Relaxed structures from a DFT study of C2H4 adsorbed on Si(100)-(2×1), with one OH and one H on each dimer, and every OH on the same side of the row

They can include metastable forms and reference structures, such as a clean host or a free molecule. Learned potentials proposed many of the starting structures, and made any amorphous part.

A slab (C2H28O4Si56), relaxed in r2SCAN+rVV10 with the first 32 atoms held:
90
Lattice="10.8715 0 0 0 10.8715 0 0 0 32" pbc="T T F"
H 0.806 0.806 5.006
H 6.239 0.804 5
H 1.912 1.912 5.006
H 7.35 1.914 5
H 3.524 3.524 5.006
H 8.957 3.522 5
H 4.63 4.63 5.006
H 10.068 4.632 5
H 0.804 6.239 5
H 6.242 6.242 5.006
H 7.348 7.348 5.006
H 1.914 7.35 5
H 3.522 8.957 5
H 8.959 8.959 5.006
H 4.632 10.068 5
H 10.066 10.066 5.006
Si 0 0 5.928
Si 5.436 0 5.928
Si 2.718 2.718 5.928
Si 8.154 2.718 5.928
Si 0 5.436 5.928
Si 5.436 5.436 5.928
Si 2.718 8.154 5.928
Si 8.154 8.154 5.928
Si 4.077 1.359 7.287
Si 9.513 1.359 7.287
Si 1.359 4.077 7.287
Si 6.795 4.077 7.287
Si 4.077 6.795 7.287
Si 9.513 6.795 7.287
Si 1.359 9.513 7.287
Si 6.795 9.513 7.287
Si 8.133 0.024 8.645
Si 5.463 2.699 8.643
Si 10.848 2.739 8.645
Si 8.173 5.408 8.643
Si 2.696 5.46 8.643
Si 0.025 8.138 8.644
Si 5.412 8.175 8.643
Si 2.733 10.847 8.645
Si 1.347 1.35 9.927
Si 4.084 4.083 9.919
Si 6.788 6.786 9.918
Si 9.52 9.522 9.926
Si 6.802 1.365 10.081
Si 9.508 4.069 10.081
Si 1.363 6.8 10.078
Si 4.072 9.51 10.078
Si 2.742 2.695 11.216
Si 8.176 8.127 11.215
Si 10.861 0.007 11.277
Si 5.435 5.436 11.26
Si 8.163 2.71 11.499
Si 0.003 5.433 11.46
Si 2.721 8.151 11.489
Si 5.44 10.869 11.459
Si 4.02 1.42 12.721
Si 1.44 3.989 12.666
Si 6.73 4.146 12.735
Si 9.451 6.852 12.722
Si 6.872 9.42 12.663
Si 1.292 9.58 12.739
Si 9.57 1.286 12.798
Si 4.143 6.726 12.76
Si 2.225 0.506 13.938
Si 4.934 3.216 13.938
Si 3.195 4.902 13.932
Si 7.654 5.942 13.94
Si 5.954 7.67 13.944
Si 10.369 8.645 13.94
Si 0.528 2.24 13.952
Si 8.614 10.316 13.958
H 2.608 0.147 15.338
H 5.287 2.85 15.344
H 8.027 5.581 15.342
H 10.728 8.262 15.34
O 0.151 2.751 15.492
O 2.583 5.205 15.458
O 5.525 8.152 15.477
O 7.968 10.548 15.472
H 0.712 3.467 15.816
H 6.079 8.856 15.836
H 3.129 5.74 16.041
H 8.589 10.826 16.166
H 0.385 0.229 16.639
C 10.549 10.845 17.42
H 9.692 1.889 17.507
H 10.574 9.828 17.794
C 9.701 0.879 17.898
H 8.998 0.636 18.687

A slab (C2H28O4Si56), relaxed in r2SCAN+rVV10 with the first 32 atoms held:
90
Lattice="10.8715 0 0 0 10.8715 0 0 0 32" pbc="T T F"
H 0.806 0.806 5.006
H 6.239 0.804 5
H 1.912 1.912 5.006
H 7.35 1.914 5
H 3.524 3.524 5.006
H 8.957 3.522 5
H 4.63 4.63 5.006
H 10.068 4.632 5
H 0.804 6.239 5
H 6.242 6.242 5.006
H 7.348 7.348 5.006
H 1.914 7.35 5
H 3.522 8.957 5
H 8.959 8.959 5.006
H 4.632 10.068 5
H 10.066 10.066 5.006
Si 0 0 5.928
Si 5.436 0 5.928
Si 2.718 2.718 5.928
Si 8.154 2.718 5.928
Si 0 5.436 5.928
Si 5.436 5.436 5.928
Si 2.718 8.154 5.928
Si 8.154 8.154 5.928
Si 4.077 1.359 7.287
Si 9.513 1.359 7.287
Si 1.359 4.077 7.287
Si 6.795 4.077 7.287
Si 4.077 6.795 7.287
Si 9.513 6.795 7.287
Si 1.359 9.513 7.287
Si 6.795 9.513 7.287
Si 8.134 0.023 8.644
Si 5.464 2.699 8.643
Si 10.849 2.738 8.644
Si 8.174 5.407 8.643
Si 2.697 5.459 8.643
Si 0.025 8.137 8.644
Si 5.413 8.175 8.643
Si 2.734 10.847 8.645
Si 1.348 1.35 9.927
Si 4.084 4.082 9.919
Si 6.788 6.785 9.918
Si 9.52 9.521 9.926
Si 6.804 1.364 10.081
Si 9.509 4.068 10.082
Si 1.363 6.799 10.078
Si 4.074 9.509 10.077
Si 2.742 2.695 11.217
Si 8.175 8.127 11.215
Si 10.863 0.004 11.276
Si 5.436 5.434 11.259
Si 8.164 2.707 11.5
Si 0.005 5.43 11.461
Si 2.724 8.149 11.487
Si 5.443 10.868 11.46
Si 4.022 1.42 12.72
Si 1.44 3.986 12.671
Si 6.731 4.144 12.735
Si 9.452 6.849 12.719
Si 6.874 9.419 12.667
Si 1.296 9.577 12.737
Si 9.572 1.282 12.798
Si 4.144 6.724 12.759
Si 2.229 0.503 13.936
Si 4.936 3.216 13.938
Si 3.197 4.901 13.933
Si 7.656 5.941 13.94
Si 5.955 7.667 13.945
Si 10.373 8.639 13.936
Si 0.53 2.233 13.955
Si 8.62 10.312 13.96
H 2.617 0.143 15.335
H 5.288 2.848 15.343
H 8.03 5.58 15.342
H 10.733 8.249 15.334
O 0.15 2.733 15.498
O 2.591 5.208 15.46
O 5.522 8.146 15.478
O 7.986 10.545 15.48
H 0.703 3.453 15.825
H 6.077 8.847 15.841
H 3.138 5.747 16.039
H 8.623 10.786 16.173
H 0.465 0.079 16.596
C 10.64 10.681 17.382
H 9.829 1.739 17.564
H 10.65 9.649 17.716
C 9.824 0.713 17.914
H 9.134 0.455 18.71

A slab (C2H28O4Si56), relaxed in r2SCAN+rVV10 with the first 32 atoms held:
90
Lattice="10.8715 0 0 0 10.8715 0 0 0 32" pbc="T T F"
H 0.806 0.806 5.006
H 6.239 0.804 5
H 1.912 1.912 5.006
H 7.35 1.914 5
H 3.524 3.524 5.006
H 8.957 3.522 5
H 4.63 4.63 5.006
H 10.068 4.632 5
H 0.804 6.239 5
H 6.242 6.242 5.006
H 7.348 7.348 5.006
H 1.914 7.35 5
H 3.522 8.957 5
H 8.959 8.959 5.006
H 4.632 10.068 5
H 10.066 10.066 5.006
Si 0 0 5.928
Si 5.436 0 5.928
Si 2.718 2.718 5.928
Si 8.154 2.718 5.928
Si 0 5.436 5.928
Si 5.436 5.436 5.928
Si 2.718 8.154 5.928
Si 8.154 8.154 5.928
Si 4.077 1.359 7.287
Si 9.513 1.359 7.287
Si 1.359 4.077 7.287
Si 6.795 4.077 7.287
Si 4.077 6.795 7.287
Si 9.513 6.795 7.287
Si 1.359 9.513 7.287
Si 6.795 9.513 7.287
Si 8.133 0.024 8.645
Si 5.465 2.699 8.642
Si 10.848 2.739 8.645
Si 8.173 5.407 8.642
Si 2.697 5.46 8.643
Si 0.026 8.139 8.644
Si 5.412 8.176 8.644
Si 2.732 10.847 8.645
Si 1.345 1.349 9.928
Si 4.086 4.083 9.918
Si 6.787 6.784 9.917
Si 9.521 9.523 9.926
Si 6.802 1.365 10.081
Si 9.508 4.071 10.082
Si 1.364 6.803 10.078
Si 4.07 9.51 10.078
Si 2.747 2.691 11.211
Si 8.179 8.123 11.21
Si 10.859 0.008 11.282
Si 5.433 5.437 11.262
Si 8.162 2.712 11.501
Si 0.003 5.437 11.459
Si 2.719 8.154 11.492
Si 5.44 10.868 11.459
Si 4.019 1.416 12.723
Si 1.445 3.989 12.652
Si 6.73 4.147 12.737
Si 9.454 6.856 12.726
Si 6.878 9.417 12.651
Si 1.289 9.581 12.744
Si 9.569 1.293 12.805
Si 4.142 6.729 12.765
Si 2.223 0.507 13.944
Si 0.538 2.248 13.949
Si 4.932 3.217 13.935
Si 3.192 4.901 13.928
Si 7.655 5.946 13.941
Si 5.957 7.676 13.943
Si 10.363 8.653 13.948
Si 8.605 10.323 13.958
H 2.597 0.152 15.347
H 5.28 2.851 15.343
H 8.024 5.587 15.345
H 10.723 8.272 15.348
O 0.179 2.788 15.483
O 2.566 5.191 15.451
O 5.537 8.168 15.474
O 7.931 10.546 15.458
H 0.739 3.516 15.783
H 6.096 8.87 15.829
H 8.283 0.359 16.049
H 3.092 5.74 16.04
H 8.586 2.981 16.236
C 8.226 2.38 17.064
H 7.168 2.435 17.296
H 10.111 1.573 17.519
C 9.057 1.613 17.763
H 8.71 1.014 18.598

A slab (C2H28O4Si56), relaxed in r2SCAN+rVV10 with the first 32 atoms held:
90
Lattice="10.8715 0 0 0 10.8715 0 0 0 32" pbc="T T F"
H 0.806 0.806 5.006
H 6.239 0.804 5
H 1.912 1.912 5.006
H 7.35 1.914 5
H 3.524 3.524 5.006
H 8.957 3.522 5
H 4.63 4.63 5.006
H 10.068 4.632 5
H 0.804 6.239 5
H 6.242 6.242 5.006
H 7.348 7.348 5.006
H 1.914 7.35 5
H 3.522 8.957 5
H 8.959 8.959 5.006
H 4.632 10.068 5
H 10.066 10.066 5.006
Si 0 0 5.928
Si 5.436 0 5.928
Si 2.718 2.718 5.928
Si 8.154 2.718 5.928
Si 0 5.436 5.928
Si 5.436 5.436 5.928
Si 2.718 8.154 5.928
Si 8.154 8.154 5.928
Si 4.077 1.359 7.287
Si 9.513 1.359 7.287
Si 1.359 4.077 7.287
Si 6.795 4.077 7.287
Si 4.077 6.795 7.287
Si 9.513 6.795 7.287
Si 1.359 9.513 7.287
Si 6.795 9.513 7.287
Si 8.133 0.025 8.643
Si 5.46 2.705 8.645
Si 10.848 2.74 8.643
Si 8.168 5.412 8.645
Si 2.697 5.46 8.645
Si 0.029 8.135 8.643
Si 5.411 8.175 8.644
Si 2.736 10.843 8.643
Si 1.352 1.351 9.918
Si 4.083 4.089 9.928
Si 6.779 6.785 9.927
Si 9.522 9.519 9.917
Si 6.798 1.366 10.076
Si 9.508 4.076 10.076
Si 1.367 6.801 10.083
Si 4.07 9.504 10.082
Si 2.739 2.693 11.213
Si 8.179 8.128 11.209
Si 10.869 0.002 11.26
Si 5.422 5.446 11.285
Si 8.156 2.72 11.486
Si 0.008 5.431 11.46
Si 2.727 8.144 11.505
Si 5.437 10.87 11.455
Si 4.018 1.418 12.718
Si 1.447 3.99 12.666
Si 6.727 4.145 12.74
Si 9.451 6.85 12.716
Si 6.875 9.424 12.652
Si 1.294 9.584 12.737
Si 9.577 1.297 12.759
Si 4.137 6.728 12.816
Si 2.219 0.515 13.937
Si 0.518 2.24 13.941
Si 4.937 3.204 13.944
Si 7.662 5.939 13.943
Si 10.355 8.658 13.923
Si 8.622 10.344 13.921
Si 3.192 4.878 13.975
Si 5.98 7.682 13.959
H 2.592 0.165 15.341
H 5.298 2.822 15.342
H 8.044 5.582 15.343
H 10.682 8.297 15.336
O 8.005 10.631 15.448
O 0.084 2.708 15.476
O 2.635 5.055 15.527
O 5.636 8.219 15.496
H 2.2 8.52 15.776
H 6.21 8.935 15.796
H 0.674 3.361 15.872
H 2.591 5.933 15.937
H 8.537 0.307 16.034
C 2.566 8.046 16.681
H 3.628 8.133 16.872
H 0.683 7.314 17.292
C 1.744 7.398 17.5
H 2.103 6.929 18.409
